Relaxed crystal structures

Pt3B (Cmcm), no spin, relaxed in r2SCAN+rVV10:
{"group": "Cmcm", "cell": {"a": 8.377, "b": 4.847, "c": 10.616}, "sites": [["B", "8g", 0.3336, 0.3484, 0.25], ["Pt", "8f", 0, 0.3188, 0.6135], ["Pt", "16h", 0.3335, 0.3167, 0.6156]]}

Ir4Cd2B3 (Amm2), relaxed in r2SCAN+rVV10:
{"group": "Amm2", "cell": {"a": 2.819, "b": 2.849, "c": 28.895}, "sites": [["Ir", "2a", 0, 0, 0], ["Ir", "2a", 0, 0, 0.5896], ["Ir", "2b", 0.5, 0, 0.6779], ["Ir", "2b", 0.5, 0, 0.2654], ["B", "2b", 0.5, 0, 0.5297], ["B", "2b", 0.5, 0, 0.124], ["B", "2a", 0, 0, 0.7338], ["Cd", "2a", 0, 0, 0.8396], ["Cd", "2b", 0.5, 0, 0.425]]}

Ir4Hg2B3 (Amm2), relaxed in r2SCAN+rVV10:
{"group": "Amm2", "cell": {"a": 2.818, "b": 2.844, "c": 29.881}, "sites": [["Ir", "2a", 0, 0, 0], ["Ir", "2a", 0, 0, 0.5862], ["Ir", "2b", 0.5, 0, 0.6717], ["Ir", "2b", 0.5, 0, 0.2559], ["B", "2b", 0.5, 0, 0.5282], ["B", "2b", 0.5, 0, 0.1197], ["B", "2a", 0, 0, 0.7258], ["Hg", "2a", 0, 0, 0.8323], ["Hg", "2b", 0.5, 0, 0.4222]]}

ReIrCd2B2 (P-3m1), relaxed in r2SCAN+rVV10:
{"group": "P-3m1", "cell": {"a": 2.9, "c": 22.742}, "sites": [["B", "2d", "1/3", "2/3", 0.0164], ["Re", "2d", "2/3", "1/3", 0.0808], ["B", "2d", "1/3", "2/3", 0.1489], ["Ir", "2d", "2/3", "1/3", 0.2064], ["Cd", "2d", "1/3", "2/3", 0.3099], ["Cd", "2d", "2/3", "1/3", 0.4342]]}

Ir4Cd2B3 (Pmm2), relaxed in r2SCAN+rVV10:
{"group": "Pmm2", "cell": {"a": 2.811, "b": 2.862, "c": 14.564}, "sites": [["Ir", "1a", 0, 0, 0], ["Ir", "1b", 0, 0.5, 0.1777], ["Ir", "1d", 0.5, 0.5, 0.3524], ["Ir", "1c", 0.5, 0, 0.5259], ["B", "1d", 0.5, 0.5, 0.0588], ["B", "1c", 0.5, 0, 0.2462], ["B", "1b", 0, 0.5, 0.4637], ["Cd", "1b", 0, 0.5, 0.6724], ["Cd", "1d", 0.5, 0.5, 0.852]]}

Rh4Hg2B3 (Pmm2), relaxed in r2SCAN+rVV10:
{"group": "Pmm2", "cell": {"a": 2.802, "b": 2.843, "c": 14.677}, "sites": [["Rh", "1a", 0, 0, 0], ["Rh", "1b", 0, 0.5, 0.1724], ["Rh", "1d", 0.5, 0.5, 0.3437], ["Rh", "1c", 0.5, 0, 0.5131], ["B", "1d", 0.5, 0.5, 0.0575], ["B", "1c", 0.5, 0, 0.2397], ["B", "1b", 0, 0.5, 0.4516], ["Hg", "1b", 0, 0.5, 0.6631], ["Hg", "1d", 0.5, 0.5, 0.8485]]}

Rh4Hg2B3 (Amm2), no spin, relaxed in r2SCAN+rVV10:
{"group": "Amm2", "cell": {"a": 2.837, "b": 2.811, "c": 29.543}, "sites": [["Rh", "2a", 0, 0, 0], ["Rh", "2a", 0, 0, 0.415], ["Rh", "2b", 0.5, 0, 0.0839], ["Rh", "2b", 0.5, 0, 0.3296], ["Hg", "2a", 0, 0, 0.6583], ["Hg", "2a", 0, 0, 0.7544], ["B", "2a", 0, 0, 0.5536], ["B", "2a", 0, 0, 0.8578], ["B", "2b", 0.5, 0, 0.9483]]}

Rh4Hg2B3 (Amm2), relaxed in r2SCAN+rVV10:
{"group": "Amm2", "cell": {"a": 2.836, "b": 2.809, "c": 29.581}, "sites": [["Rh", "2a", 0, 0, 0], ["Rh", "2a", 0, 0, 0.4151], ["Rh", "2b", 0.5, 0, 0.0839], ["Rh", "2b", 0.5, 0, 0.3297], ["Hg", "2a", 0, 0, 0.6584], ["Hg", "2a", 0, 0, 0.7545], ["B", "2a", 0, 0, 0.5536], ["B", "2a", 0, 0, 0.8579], ["B", "2b", 0.5, 0, 0.9484]]}

Ir4Cd2B3 (Imm2), relaxed in r2SCAN+rVV10:
{"group": "Imm2", "cell": {"a": 2.834, "b": 2.837, "c": 29.117}, "sites": [["Ir", "2a", 0, 0, 0], ["Ir", "2b", 0, 0.5, 0.0888], ["Ir", "2a", 0, 0, 0.6765], ["Ir", "2b", 0, 0.5, 0.7631], ["B", "2a", 0, 0, 0.5294], ["B", "2b", 0, 0.5, 0.6229], ["B", "2b", 0, 0.5, 0.2317], ["Cd", "2b", 0, 0.5, 0.3363], ["Cd", "2a", 0, 0, 0.426]]}

Ir4Cd2B3 (Amm2), relaxed in r2SCAN+rVV10:
{"group": "Amm2", "cell": {"a": 2.85, "b": 2.822, "c": 29.478}, "sites": [["Ir", "2a", 0, 0, 0], ["Ir", "2a", 0, 0, 0.4136], ["Ir", "2b", 0.5, 0, 0.0855], ["Ir", "2b", 0.5, 0, 0.326], ["Cd", "2a", 0, 0, 0.658], ["Cd", "2a", 0, 0, 0.7526], ["B", "2a", 0, 0, 0.5549], ["B", "2a", 0, 0, 0.8549], ["B", "2b", 0.5, 0, 0.9475]]}

Ir4Cd2B3 (P-3m1), relaxed in r2SCAN+rVV10:
{"group": "P-3m1", "cell": {"a": 3.383, "c": 12.451}, "sites": [["B", "1a", 0, 0, 0], ["Ir", "2d", "1/3", "2/3", 0.0805], ["B", "2c", 0, 0, 0.1765], ["Ir", "2d", "2/3", "1/3", 0.2393], ["Cd", "2d", "1/3", "2/3", 0.4079]]}
